Relaxed structures from a DFT study of CH3CH(CH2)NC(CH2)N adsorbed on Ni/Si-terminated NiSi(111)

They can include metastable forms and reference structures, such as a clean host or a free molecule. Learned potentials proposed many of the starting structures, and made any amorphous part.

A slab (C5H8N2Ni42Si48), relaxed in rev-vdW-DF2 with the first 51 atoms held:
105
Lattice="12.2077 0 0 -3.6401 9.4845 0 0 0 25" pbc="T T F"
Si 10.925 0.632 6
Si 5.643 3.794 6
Si 0.36 6.955 6
Ni 10.224 2.833 6.214
Ni 4.942 5.995 6.214
Ni -0.341 9.156 6.214
Si 5.426 0.475 6.349
Si 0.144 3.637 6.349
Si 7.069 6.798 6.349
Si 1.746 1.488 6.425
Si 8.671 4.65 6.425
Si 3.389 7.811 6.425
Ni 3.874 2.291 6.56
Ni -1.409 5.453 6.56
Ni 5.516 8.614 6.56
Si 8.455 1.331 6.774
Si 3.172 4.492 6.774
Si -2.11 7.654 6.774
Ni 6.365 2.25 7.511
Ni 1.083 5.412 7.511
Ni 8.008 8.573 7.511
Ni -0.119 1.743 7.78
Ni 6.806 4.905 7.78
Ni 1.523 8.066 7.78
Si 9.998 2.662 8.517
Si 4.716 5.824 8.517
Si -0.567 8.985 8.517
Ni 2.372 1.702 8.731
Ni 9.297 4.863 8.731
Ni 4.015 8.025 8.731
Si 6.102 0.357 8.942
Si 4.499 2.505 8.866
Si 0.82 3.518 8.942
Si -0.783 5.667 8.866
Si 7.745 6.68 8.942
Si 6.142 8.828 8.866
Ni 8.229 1.16 9.077
Ni 2.947 4.321 9.077
Ni -2.336 7.483 9.077
Si 0.603 0.2 9.291
Si 7.528 3.361 9.291
Si 2.246 6.522 9.291
Ni 10.721 1.119 10.028
Ni 5.438 4.28 10.028
Ni 0.156 7.441 10.028
Ni 4.236 0.612 10.296
Ni -1.046 3.773 10.296
Ni 5.879 6.934 10.296
Si 2.147 1.531 11.033
Si 9.072 4.692 11.033
Si 3.789 7.854 11.033
Ni 6.728 0.574 11.22
Ni 8.34 6.882 11.216
Ni 1.417 3.735 11.278
Si 8.866 1.344 11.41
Si 3.571 4.503 11.416
Si -0.139 5.554 11.437
Si -1.727 7.675 11.406
Si 5.17 2.381 11.454
Si 6.814 8.693 11.478
Ni -3.266 9.479 11.531
Ni 7.319 3.188 11.623
Ni 2.024 6.327 11.571
Si -0.317 2.213 11.769
Si 6.616 5.384 11.803
Si 1.336 8.55 11.761
Ni 4.52 6.285 12.549
Ni 9.761 3.122 12.559
Ni -0.817 9.418 12.63
Ni 3.287 2.607 12.848
Ni -2.034 5.848 12.807
Ni 4.932 8.925 12.824
Si 6.546 0.24 13.606
Ni 0.451 5.638 13.629
Ni 5.7 2.484 13.665
Si 1.226 3.42 13.673
Ni 7.391 8.909 13.721
Si 0.916 0.235 13.816
Si 2.576 6.306 13.94
Ni 1.189 8.14 13.923
Si 9.514 1.183 14.033
Ni -0.551 1.933 13.952
Si 7.865 2.902 14.021
Si 4.224 4.389 14.031
Ni 6.431 5.095 14.027
Si 8.351 6.82 13.98
Si -1.016 7.475 14.143
Si -1.216 4.179 14.242
Si 5.858 7.286 14.192
Si 4.212 0.869 14.253
N 7.866 4.296 15.065
C 8.839 4.946 15.7
N 8.727 6.296 15.727
C 10.104 4.257 16.03
C -1.321 7.59 16.049
H -1.121 8.636 16.338
H 9.957 3.22 16.361
H 8.415 8.968 16.425
H -0.488 7.001 16.47
H -1.458 4.793 16.736
C -2.666 7.105 16.652
C 8.694 8.251 17.209
H -2.436 6.442 17.502
H 7.769 7.858 17.657
H -2.945 8.789 17.982

A slab (C5H8N2Ni42Si48), relaxed in rev-vdW-DF2 with the first 51 atoms held:
105
Lattice="12.2077 0 0 -3.6401 9.4845 0 0 0 25" pbc="T T F"
Si 10.925 0.632 6
Si 5.643 3.794 6
Si 0.36 6.955 6
Ni 10.224 2.833 6.214
Ni 4.942 5.995 6.214
Ni -0.341 9.156 6.214
Si 5.426 0.475 6.349
Si 0.144 3.637 6.349
Si 7.069 6.798 6.349
Si 1.746 1.488 6.425
Si 8.671 4.65 6.425
Si 3.389 7.811 6.425
Ni 3.874 2.291 6.56
Ni -1.409 5.453 6.56
Ni 5.516 8.614 6.56
Si 8.455 1.331 6.774
Si 3.172 4.492 6.774
Si -2.11 7.654 6.774
Ni 6.365 2.25 7.511
Ni 1.083 5.412 7.511
Ni 8.008 8.573 7.511
Ni -0.119 1.743 7.78
Ni 6.806 4.905 7.78
Ni 1.523 8.066 7.78
Si 9.998 2.662 8.517
Si 4.716 5.824 8.517
Si -0.567 8.985 8.517
Ni 2.372 1.702 8.731
Ni 9.297 4.863 8.731
Ni 4.015 8.025 8.731
Si 6.102 0.357 8.942
Si 4.499 2.505 8.866
Si 0.82 3.518 8.942
Si -0.783 5.667 8.866
Si 7.745 6.68 8.942
Si 6.142 8.828 8.866
Ni 8.229 1.16 9.077
Ni 2.947 4.321 9.077
Ni -2.336 7.483 9.077
Si 0.603 0.2 9.291
Si 7.528 3.361 9.291
Si 2.246 6.522 9.291
Ni 10.721 1.119 10.028
Ni 5.438 4.28 10.028
Ni 0.156 7.441 10.028
Ni 4.236 0.612 10.296
Ni -1.046 3.773 10.296
Ni 5.879 6.934 10.296
Si 2.147 1.531 11.033
Si 9.072 4.692 11.033
Si 3.789 7.854 11.033
Ni 1.442 3.737 11.236
Ni 6.709 0.575 11.326
Ni 8.36 6.867 11.261
Si 8.844 1.347 11.438
Si 3.579 4.496 11.4
Si -1.704 7.626 11.425
Si 6.829 8.705 11.4
Si 5.208 2.383 11.514
Si -0.115 5.529 11.479
Ni 7.354 3.184 11.63
Ni 2.018 6.327 11.584
Ni -3.226 9.483 11.56
Si -0.271 2.22 11.717
Si 6.553 5.387 11.76
Si 1.329 8.536 11.78
Ni 4.435 6.29 12.53
Ni -0.765 9.425 12.486
Ni 9.771 3.053 12.68
Ni 3.306 2.603 12.84
Ni 4.976 8.901 12.797
Ni -2.008 5.693 12.893
Si 1.283 3.446 13.635
Si 8.165 6.52 13.62
Ni 7.509 8.709 13.583
Ni 0.435 5.663 13.703
Ni 5.729 2.581 13.791
Si 6.706 0.098 13.863
Ni -0.346 1.753 13.86
Si 8.037 3.926 13.913
Ni 6.233 5.159 13.931
Si -2.604 9.416 13.946
Si 9.765 0.956 14.029
Si 2.561 6.334 13.953
Si -1.011 7.523 14.039
Ni 1.195 8.194 14.004
Si 4.182 0.888 14.133
Si 4.143 4.382 14.058
Si 5.794 7.319 14.233
Si -1.066 4.016 14.303
N 6.925 1.543 14.892
C 7.994 1.964 15.559
N 8.283 3.305 15.596
C 9.056 1.013 15.882
H 8.713 0.005 16.147
C -1.496 3.928 16.169
H 8.897 6.01 16.216
H -0.959 3.04 16.543
H 9.83 1.371 16.568
C 9.216 3.878 16.593
H -1.013 4.795 16.65
C 8.721 5.266 17.009
H 7.645 5.247 17.232
H 9.133 3.223 17.477
H 9.269 5.6 17.902

A slab (C5H8N2Ni42Si48), relaxed in rev-vdW-DF2 with the first 51 atoms held:
105
Lattice="12.2077 0 0 -3.6401 9.4845 0 0 0 25" pbc="T T F"
Si 10.925 0.632 6
Si 5.643 3.794 6
Si 0.36 6.955 6
Ni 10.224 2.833 6.214
Ni 4.942 5.995 6.214
Ni -0.341 9.156 6.214
Si 5.426 0.475 6.349
Si 0.144 3.637 6.349
Si 7.069 6.798 6.349
Si 1.746 1.488 6.425
Si 8.671 4.65 6.425
Si 3.389 7.811 6.425
Ni 3.874 2.291 6.56
Ni -1.409 5.453 6.56
Ni 5.516 8.614 6.56
Si 8.455 1.331 6.774
Si 3.172 4.492 6.774
Si -2.11 7.654 6.774
Ni 6.365 2.25 7.511
Ni 1.083 5.412 7.511
Ni 8.008 8.573 7.511
Ni -0.119 1.743 7.78
Ni 6.806 4.905 7.78
Ni 1.523 8.066 7.78
Si 9.998 2.662 8.517
Si 4.716 5.824 8.517
Si -0.567 8.985 8.517
Ni 2.372 1.702 8.731
Ni 9.297 4.863 8.731
Ni 4.015 8.025 8.731
Si 6.102 0.357 8.942
Si 4.499 2.505 8.866
Si 0.82 3.518 8.942
Si -0.783 5.667 8.866
Si 7.745 6.68 8.942
Si 6.142 8.828 8.866
Ni 8.229 1.16 9.077
Ni 2.947 4.321 9.077
Ni -2.336 7.483 9.077
Si 0.603 0.2 9.291
Si 7.528 3.361 9.291
Si 2.246 6.522 9.291
Ni 10.721 1.119 10.028
Ni 5.438 4.28 10.028
Ni 0.156 7.441 10.028
Ni 4.236 0.612 10.296
Ni -1.046 3.773 10.296
Ni 5.879 6.934 10.296
Si 2.147 1.531 11.033
Si 9.072 4.692 11.033
Si 3.789 7.854 11.033
Ni 6.723 0.567 11.204
Ni 1.439 3.725 11.256
Si 8.847 1.371 11.419
Si 3.587 4.494 11.423
Si -0.046 5.549 11.39
Ni 8.338 6.893 11.377
Si -1.704 7.686 11.376
Si 6.809 8.721 11.434
Si 5.171 2.36 11.5
Ni 0.395 0.004 11.555
Ni 7.311 3.195 11.588
Ni 2.063 6.341 11.575
Si -0.32 2.217 11.786
Si 6.586 5.38 11.814
Si 1.329 8.555 11.787
Ni 4.504 6.297 12.543
Ni -0.81 9.455 12.592
Ni -1.924 5.713 12.651
Ni 9.642 3.082 12.752
Ni 4.936 8.933 12.804
Ni 3.27 2.612 12.864
Si 6.553 0.323 13.573
Ni 0.498 5.673 13.602
Si 1.211 3.42 13.651
Ni 7.465 8.843 13.659
Ni 5.638 2.522 13.753
Si 0.963 0.331 13.874
Si 2.606 6.371 13.949
Si 8.675 6.918 13.903
Si -1.023 7.475 13.916
Ni -0.589 1.942 13.969
Ni 6.403 5.05 14.04
Ni 1.16 8.183 13.977
Si 7.718 3.067 14.089
Si 4.214 4.409 14.066
Si 5.907 7.293 14.076
Si 9.511 1.039 14.179
Si 4.166 0.887 14.314
Si -1.134 4.229 14.27
N 8.121 5.566 14.93
C 8.856 4.718 15.656
N 8.376 3.446 15.752
C 8.85 1.058 16.003
C 10.273 4.95 15.974
H -1.664 6.012 16.036
H 7.805 0.709 16.051
H 9.467 0.336 16.562
C 8.994 2.437 16.634
H 10.078 2.631 16.711
H -1.56 4.424 16.857
H 7.288 2.336 17.969
C 8.37 2.528 18.028
H 8.519 3.528 18.462
H 8.824 1.784 18.698

A slab (C5H8N2Ni42Si48), relaxed in rev-vdW-DF2 with the first 51 atoms held:
105
Lattice="12.2077 0 0 -3.6401 9.4845 0 0 0 25" pbc="T T F"
Si 10.925 0.632 6
Si 5.643 3.794 6
Si 0.36 6.955 6
Ni 10.224 2.833 6.214
Ni 4.942 5.995 6.214
Ni -0.341 9.156 6.214
Si 5.426 0.475 6.349
Si 0.144 3.637 6.349
Si 7.069 6.798 6.349
Si 1.746 1.488 6.425
Si 8.671 4.65 6.425
Si 3.389 7.811 6.425
Ni 3.874 2.291 6.56
Ni -1.409 5.453 6.56
Ni 5.516 8.614 6.56
Si 8.455 1.331 6.774
Si 3.172 4.492 6.774
Si -2.11 7.654 6.774
Ni 6.365 2.25 7.511
Ni 1.083 5.412 7.511
Ni 8.008 8.573 7.511
Ni -0.119 1.743 7.78
Ni 6.806 4.905 7.78
Ni 1.523 8.066 7.78
Si 9.998 2.662 8.517
Si 4.716 5.824 8.517
Si -0.567 8.985 8.517
Ni 2.372 1.702 8.731
Ni 9.297 4.863 8.731
Ni 4.015 8.025 8.731
Si 6.102 0.357 8.942
Si 4.499 2.505 8.866
Si 0.82 3.518 8.942
Si -0.783 5.667 8.866
Si 7.745 6.68 8.942
Si 6.142 8.828 8.866
Ni 8.229 1.16 9.077
Ni 2.947 4.321 9.077
Ni -2.336 7.483 9.077
Si 0.603 0.2 9.291
Si 7.528 3.361 9.291
Si 2.246 6.522 9.291
Ni 10.721 1.119 10.028
Ni 5.438 4.28 10.028
Ni 0.156 7.441 10.028
Ni 4.236 0.612 10.296
Ni -1.046 3.773 10.296
Ni 5.879 6.934 10.296
Si 2.147 1.531 11.033
Si 9.072 4.692 11.033
Si 3.789 7.854 11.033
Ni 1.462 3.723 11.205
Ni 6.683 0.557 11.336
Ni 8.35 6.869 11.269
Si 8.825 1.347 11.4
Si 3.597 4.492 11.427
Si -1.709 7.632 11.424
Si 6.844 8.702 11.416
Si -0.127 5.51 11.509
Ni 0.39 0 11.58
Si 5.189 2.369 11.578
Ni 7.299 3.166 11.634
Ni 2.023 6.306 11.578
Si -0.27 2.231 11.76
Si 6.582 5.388 11.769
Si 1.306 8.503 11.755
Ni 9.826 3.14 12.478
Ni -0.806 9.434 12.519
Ni 4.481 6.296 12.584
Ni 4.972 8.902 12.736
Ni 3.285 2.625 12.875
Ni -2.044 5.763 12.898
Si 1.253 3.451 13.608
Ni 0.377 5.657 13.737
Si 8.119 6.67 13.661
Ni 7.353 8.87 13.688
Si 8.032 3.605 13.842
Si 9.581 1.231 13.895
Ni -0.452 1.855 13.947
Si 0.932 0.015 13.952
Si 4.351 0.84 13.981
Ni 5.692 2.623 13.989
Si 4.181 4.436 14.041
Ni 6.377 5.138 13.971
Si 2.507 6.291 13.952
Ni 1.06 8.09 13.96
Si 3.131 8.959 14.002
Si -1.141 7.55 14.08
Si -1.106 4.027 14.293
Si 5.718 7.39 14.34
N 8.401 2.153 14.896
C 7.314 1.564 15.512
N 7.29 0.156 15.556
C 6.267 2.334 16.048
C 4.974 7.545 16.114
H 4.205 6.754 16.174
H 6.473 3.358 16.361
H 9.956 0.445 16.603
H 5.501 1.801 16.611
C 4.385 8.895 16.62
H 5.765 7.241 16.82
C 9.109 0.26 17.282
H 3.639 8.638 17.399
H 8.718 1.23 17.623
H 5.85 9.207 18.163
